Relaxed surfaces of BeSiPr2Li4O8 (P-42m)

Miller indices refer to the conventional cell with roughly a = 5.1 Å, c = 6.4 Å. A slab's termination, or an adsorbate's site, needn't be the most stable one. Unless it was free, the lattice is the bulk crystal's, which may come from another functional.

A (111) slab (4 Be, 16 Li, 32 O, 8 Pr and 4 Si atoms), relaxed in r2SCAN with the first 24 atoms held:
64
Lattice="7.2395 0 0 3.6197 7.3308 0 0 0 27.8923" pbc="T T F"
Li 5.43 4.156 12.119
Li 9.049 4.156 12.119
O 7.239 3.498 12.23
O 1.388 1.125 12.479
O 5.851 1.125 12.479
Pr 3.62 1.969 12.958
Be 7.239 1.969 12.958
O 7.239 6.667 13.013
O 3.62 6.21 13.817
Li 5.43 7.113 13.798
Li 9.049 7.113 13.798
O 2.272 3.936 14.075
O 4.967 3.936 14.075
Si 3.62 4.741 14.532
Pr 7.239 4.741 14.532
O 7.239 2.127 14.644
Li 1.81 2.368 15.266
Li 5.43 2.368 15.266
O 3.62 1.71 15.377
O 5.851 6.669 15.627
O 8.628 6.669 15.627
Be 3.62 0.181 16.106
Pr 7.239 0.181 16.106
O 3.62 4.879 16.16
O 1.417 0.551 7.615
O 5.822 0.551 7.615
Li 5.402 5.977 8.03
Li 9.077 5.977 8.03
Pr 3.62 1.086 8.332
Si 7.239 0.351 8.372
O 7.239 5.874 8.367
O 3.62 6.098 8.87
O 2.268 2.989 9.452
O 4.971 2.989 9.452
Pr 7.239 3.914 9.651
O 7.239 1.187 9.811
Be 3.62 3.472 10.053
Li 1.688 1.62 10.64
Li 5.551 1.62 10.64
O 3.62 0.679 10.705
O 5.885 5.689 11.013
O 8.594 5.689 11.013
Pr 3.62 6.55 11.277
Si 7.239 6.509 11.372
O 3.62 3.923 11.573
Li 5.424 5.33 16.884
Li 9.055 5.33 16.884
O 7.239 4.486 17.102
O 1.324 2.197 17.319
O 5.915 2.197 17.319
Pr 3.62 2.857 17.614
Si 7.239 3.001 17.824
O 3.62 0.232 17.853
Li 1.696 0.788 18.549
Li 5.543 0.788 18.549
O 3.62 7.243 18.492
O 4.996 4.993 18.89
O 9.483 4.993 18.89
Be 3.62 5.762 18.857
Pr 7.239 5.74 19.163
O 7.239 3.252 19.442
O 3.62 2.387 19.815
Li 2.06 3.383 19.979
Li 5.18 3.383 19.979

A (101) slab (6 Be, 24 Li, 48 O, 12 Pr and 6 Si atoms), relaxed in r2SCAN:
96
Lattice="8.1757 0 0 0 10.2382 0 0 0 27.5343" pbc="T T F"
Pr 6.202 6.856 7.822
O 4.511 8.423 7.778
O 5.155 4.836 8.146
O 0.323 7.287 8.181
Pr 3.456 0.118 8.383
Li 6.327 3.492 8.495
O 1.049 1.148 8.566
Li 3.237 7.298 8.61
Li 3.407 4.439 8.657
Li 7.47 0.235 8.887
O 5.699 0.899 9.324
O 2.235 8.612 9.536
O 2.279 3.303 9.564
Si 0.751 7.88 9.616
Si 0.94 2.363 9.652
O 7.75 3.267 9.667
Be 5.028 5.31 9.86
O 3.592 6.037 9.986
O 6.268 6.358 9.962
O 7.876 9.025 10.128
Li 6.144 2.465 10.515
Be 5.062 0.222 10.562
O 3.537 0.507 10.612
Li 2.067 5.156 10.596
O 0.897 6.782 10.846
Li 6.431 7.91 10.845
O 5.186 4.087 10.914
Li 1.845 10.126 10.854
O 0.951 1.625 11.162
O 5.421 9.269 11.46
Pr 7.489 5.06 11.594
Pr 3.297 2.587 11.732
Pr 3.452 7.766 11.655
Pr 7.616 0.024 12.182
O 1.569 4.203 12.234
O 5.72 1.622 12.257
Li 4.521 5.152 12.421
O 5.764 6.643 12.634
O 1.651 9.192 12.569
Li 0.673 7.553 12.717
Li 4.494 0.01 12.902
Li 0.654 2.662 12.933
O 3.053 6.145 13.415
O 7.179 3.468 13.498
Si 5.846 2.536 13.626
Be 1.675 5.143 13.591
O 3.162 0.98 13.745
O 4.527 3.504 13.7
O 0.368 6.099 13.789
O 7.18 8.623 13.834
Be 1.855 0.024 13.943
Si 5.861 7.655 13.909
O 4.527 8.587 14.036
O 0.478 1.026 14.119
Li 7.212 5.129 14.632
Li 2.877 7.781 14.601
Li 2.857 2.434 14.817
O 5.943 1.524 14.9
O 1.88 4.073 14.966
Li 7.186 0.033 15.114
O 5.987 6.741 15.277
O 1.962 9.322 15.3
Pr 4.091 5.143 15.353
Pr 0.234 7.706 15.802
Pr 0.079 2.647 15.879
Pr 4.217 10.179 15.941
O 6.285 4.15 16.074
O 2.58 6.744 16.373
O 6.521 9.206 16.62
O 2.634 1.663 16.688
Li 5.275 2.791 16.689
Li 1.685 5.007 16.68
Li 1.463 0.037 16.938
O 8.169 5.626 16.923
Be 6.644 5.341 16.972
Li 5.562 7.584 17.019
O 3.83 3.906 17.407
O 8.115 0.918 17.548
O 5.438 1.239 17.572
Be 6.679 0.191 17.675
Si 2.78 2.761 17.918
Si 2.59 7.482 17.882
O 3.957 8.386 17.868
O 1.295 3.493 17.998
O 1.252 8.422 17.97
O 6.008 6.018 18.21
Li 4.237 5.354 18.647
Li 0.294 2.178 18.925
Li 0.124 9.558 18.877
O 2.482 6.267 18.969
Li 5.379 8.611 19.04
Pr 0.075 5.237 19.151
O 3.208 2.168 19.353
O 6.552 9.955 19.388
Pr 5.504 1.737 19.712
O 7.196 3.304 19.756

A (111) slab (8 Be, 32 Li, 64 O, 16 Pr and 8 Si atoms), relaxed in r2SCAN with the first 42 atoms held:
128
Lattice="8.1757 0 0 1.7653 12.9825 0 0 0 28.17" pbc="T T F"
Li 4.528 0.217 12.397
Li 2.925 3.463 12.397
Li 1.322 6.708 12.397
Li 7.896 9.954 12.397
O 3.136 1.549 12.507
O 8.107 8.04 12.507
O 0.394 1.743 12.757
O 6.594 5.745 12.757
O 5.365 8.234 12.757
O 3.389 12.236 12.757
Be 1.765 0.872 13.236
Pr 8.338 4.117 13.236
Be 6.736 7.363 13.236
Pr 5.133 10.609 13.236
O 5.978 2.952 13.291
O 2.772 9.443 13.291
Li 7.179 1.526 14.075
Li 5.576 4.772 14.075
O 3.966 5.995 14.095
Li 3.974 8.017 14.075
Li 2.371 11.263 14.075
O 8.936 12.486 14.095
O 2.523 3.78 14.353
O 1.33 6.197 14.353
O 7.494 10.271 14.353
O 6.301 12.688 14.353
Pr 4.251 2.099 14.81
Si 2.648 5.344 14.81
Pr 9.221 8.59 14.81
Si 7.618 11.836 14.81
O 1.907 0.942 14.922
O 6.877 7.433 14.922
Li 1.322 2.671 15.544
Li 7.896 5.917 15.544
Li 6.293 9.163 15.544
Li 4.69 12.408 15.544
O 8.107 4.003 15.655
O 4.901 10.494 15.655
O 6.594 1.708 15.905
O 5.365 4.198 15.905
O 3.389 8.199 15.905
O 2.16 10.689 15.905
Li 1.705 2.705 7.783
O 5.909 5.429 7.838
O 4.678 7.937 7.839
Li 5.565 12.869 7.827
O 2.498 1.123 7.858
O 8.125 1.57 7.923
O 2.765 11.896 7.912
Li 2.819 7.442 8.319
Si 1.076 0.453 8.388
Li 4.417 4.249 8.4
Li 9.375 10.955 8.5
Li 6.409 0.881 8.636
Pr 7.323 3.784 8.646
Si 5.143 6.615 8.633
O 5.303 2.565 8.683
O 1.995 9.095 8.669
Pr 4.229 10.092 8.659
O 3.74 5.907 9.168
O 8.156 12.13 9.422
O 1.668 3.43 9.505
O 5.424 12.21 9.529
O 6.608 9.781 9.635
O 8.57 5.798 9.675
Pr 8.407 8.269 9.913
Pr 3.539 1.711 10.02
O 5.936 6.986 10.046
Be 6.785 11.383 10.031
O 1.079 0.511 10.056
Be 1.477 4.822 10.226
Li 0.678 2.24 10.887
Li 7.163 5.761 10.946
Li 5.664 8.766 10.924
Li 4.01 12.121 10.902
O 7.189 3.548 10.99
O 3.954 10.016 10.994
O 5.7 1.322 11.293
O 4.515 3.75 11.286
O 2.497 7.77 11.31
O 9.456 10.186 11.296
Pr 9.187 12.586 11.462
Pr 4.254 6.15 11.576
Si 5.842 2.891 11.666
Si 2.614 9.346 11.658
O 1.875 4.936 11.766
O 6.82 11.457 11.807
Be 3.51 9.807 15.958
Pr 0.178 0.125 16.293
Be 6.694 3.303 16.347
Pr 5.194 6.555 16.308
O 2.799 5.429 16.459
O 7.701 11.875 16.459
Li 5.567 0.709 17.142
Li 8.876 10.487 17.134
Li 4.041 4.013 17.235
Li 2.412 7.216 17.221
O 3.98 1.982 17.32
O 9.003 8.476 17.347
O 1.333 2.15 17.46
O 7.534 6.268 17.476
O 6.363 8.681 17.624
O 4.305 12.749 17.596
Pr 0.971 4.505 17.863
Si 2.634 1.343 18.04
O 6.705 3.296 18.136
Si 7.667 7.788 18.074
Pr 5.967 11.037 18.114
O 8.031 0.031 18.693
O 4.952 6.39 18.661
Li 8.082 1.921 18.752
Li 6.462 5.242 18.807
Li 4.951 8.246 18.939
O 5.369 0.102 19.014
O 8.406 10.741 19.009
Li 3.166 11.972 18.957
Be 8.49 12.302 19.016
Be 3.618 5.799 19.109
O 3.926 10.059 19.109
O 3.503 4.234 19.172
O 2.377 6.77 19.176
Pr 5.058 2.406 19.458
Pr 1.825 9.087 19.487
O 2.766 1.579 19.633
O 7.944 7.745 19.665
O 8.715 4.338 20.029
Li 2.115 3.372 20.235
Li 8.97 6.162 20.223

A (110) slab (3 Be, 12 Li, 24 O, 6 Pr and 3 Si atoms), relaxed in r2SCAN with the first 22 atoms held:
48
Lattice="6.3748 0 0 0 7.2395 0 0 0 26.3783" pbc="T T F"
O 4.112 0 11.359
O 0.97 3.62 11.4
Li 1.487 1.81 11.821
Li 4.887 1.81 11.821
Li 1.487 5.43 11.821
Li 4.887 5.43 11.821
O 0.97 0 12.243
O 4.112 3.62 12.284
Be 0 0 13.631
Pr 3.187 0 13.631
O 5.405 1.388 13.631
O 2.263 2.272 13.631
Pr 0 3.62 13.631
Si 3.187 3.62 13.631
O 2.263 4.967 13.631
O 5.405 5.851 13.631
O 0.97 0 15.019
O 4.112 3.62 14.979
Li 1.487 1.81 15.441
Li 4.887 1.81 15.441
Li 1.487 5.43 15.441
Li 4.887 5.43 15.441
O 0.378 0 7.932
Li 5.237 1.281 8.056
Li 5.237 5.958 8.056
Li 1.361 1.723 8.263
Li 1.361 5.517 8.263
O 4.046 0 8.636
O 1.28 3.62 8.634
O 5.423 2.268 9.822
O 5.423 4.972 9.822
Be 0.062 3.62 9.886
Si 3.17 0 9.984
O 2.234 1.338 10.044
Pr 3.186 3.62 9.965
O 2.234 5.901 10.044
Pr 6.322 0 10.158
O 4.124 0 15.897
O 1.151 3.62 15.879
Be 6.283 3.62 16.813
O 5.511 2.315 17.086
O 5.511 4.924 17.086
Si 3.281 0 17.346
Pr 6.371 0 17.343
O 2.32 1.354 17.332
Pr 3.387 3.62 17.275
O 2.32 5.886 17.332
O 4.374 0 18.513

A (103) slab (6 Be, 24 Li, 48 O, 12 Pr and 6 Si atoms), relaxed in r2SCAN with the first 34 atoms held:
96
Lattice="5.1191 0 0 0 16.6278 0 0 0 28.3435" pbc="T T F"
Si 2.56 6.03 12.194
Be 0 14.344 12.194
Li 0 0.65 12.586
O 1.607 7.264 12.683
O 4.137 15.622 12.713
Li 2.56 9.046 12.783
O 3.512 1.827 12.937
O 0.982 10.151 12.884
Pr 0 3.666 13.175
Pr 2.56 11.98 13.175
O 3.512 5.504 13.413
O 0.982 13.809 13.466
O 4.137 8.337 13.637
Li 2.56 14.914 13.568
O 1.607 0.067 13.668
Li 0 6.682 13.764
Si 2.56 1.302 14.157
Be 0 9.616 14.157
Li 0 12.55 14.549
O 1.607 2.537 14.645
Li 2.56 4.318 14.745
O 4.137 10.894 14.676
O 0.982 5.423 14.847
O 3.512 13.727 14.9
Pr 2.56 7.252 15.138
Pr 0 15.566 15.138
O 3.512 0.777 15.376
O 0.982 9.081 15.429
Li 2.56 10.186 15.53
O 4.137 3.609 15.6
O 1.607 11.967 15.63
Li 0 1.954 15.727
Be 0 4.888 16.119
Si 2.56 13.202 16.119
O 1.129 14.069 8.028
Li 1.513 8.064 8.704
O 1.45 0.04 8.835
Li 2.175 1.73 8.763
Li 4.68 0.092 8.889
O 3.436 11.136 8.919
Si 1.746 15.108 9.059
O 1.111 3.201 9.21
Pr 2.494 4.882 9.32
Pr 4.794 12.937 9.346
O 0.926 6.549 9.417
O 3.332 14.893 9.428
O 3.875 1.48 9.776
O 1.459 9.479 9.779
Si 2.49 10.678 10.133
Be 5.045 2.59 10.27
Li 5.105 5.404 10.608
O 1.065 14.816 10.635
O 1.588 11.96 10.693
O 4.123 3.853 10.863
Li 2.521 13.667 10.909
O 3.537 6.575 11.003
Pr 2.6 0.233 11.197
Pr 5.113 8.392 11.291
O 3.473 10.21 11.4
Li 2.513 3.034 11.466
O 0.912 1.929 11.56
O 1.596 4.823 11.682
O 4.171 13.086 11.694
Li 0.009 11.34 11.78
O 4.171 6.174 16.631
Li 0.012 7.906 16.582
O 1.619 14.446 16.631
Li 2.508 16.218 16.844
O 0.948 0.741 16.877
O 3.425 9.028 16.958
Pr 2.556 2.635 17.111
Pr 0.002 10.837 17.128
O 3.658 12.761 17.236
O 0.897 4.29 17.44
Li 2.47 5.421 17.559
O 1.659 7.13 17.618
O 4.178 15.57 17.565
Li 0.072 13.936 17.747
Be 4.846 0.333 17.786
Si 2.535 8.402 18.21
O 4.035 1.451 18.502
Li 4.844 3.1 18.631
O 1.178 12.387 18.691
O 3.449 4.319 18.795
Pr 4.92 5.972 18.818
O 1.421 9.454 18.751
Li 2.377 11.023 19.249
Pr 2.69 14.19 19.152
O 3.63 7.899 19.317
O 4.191 11.073 19.486
Be 5.04 12.338 19.63
Li 2.935 0.71 19.781
Li 4.832 9.397 19.757
O 4.672 13.742 20.17
O 1.871 15.993 20.157
Li 0.332 15.285 20.723
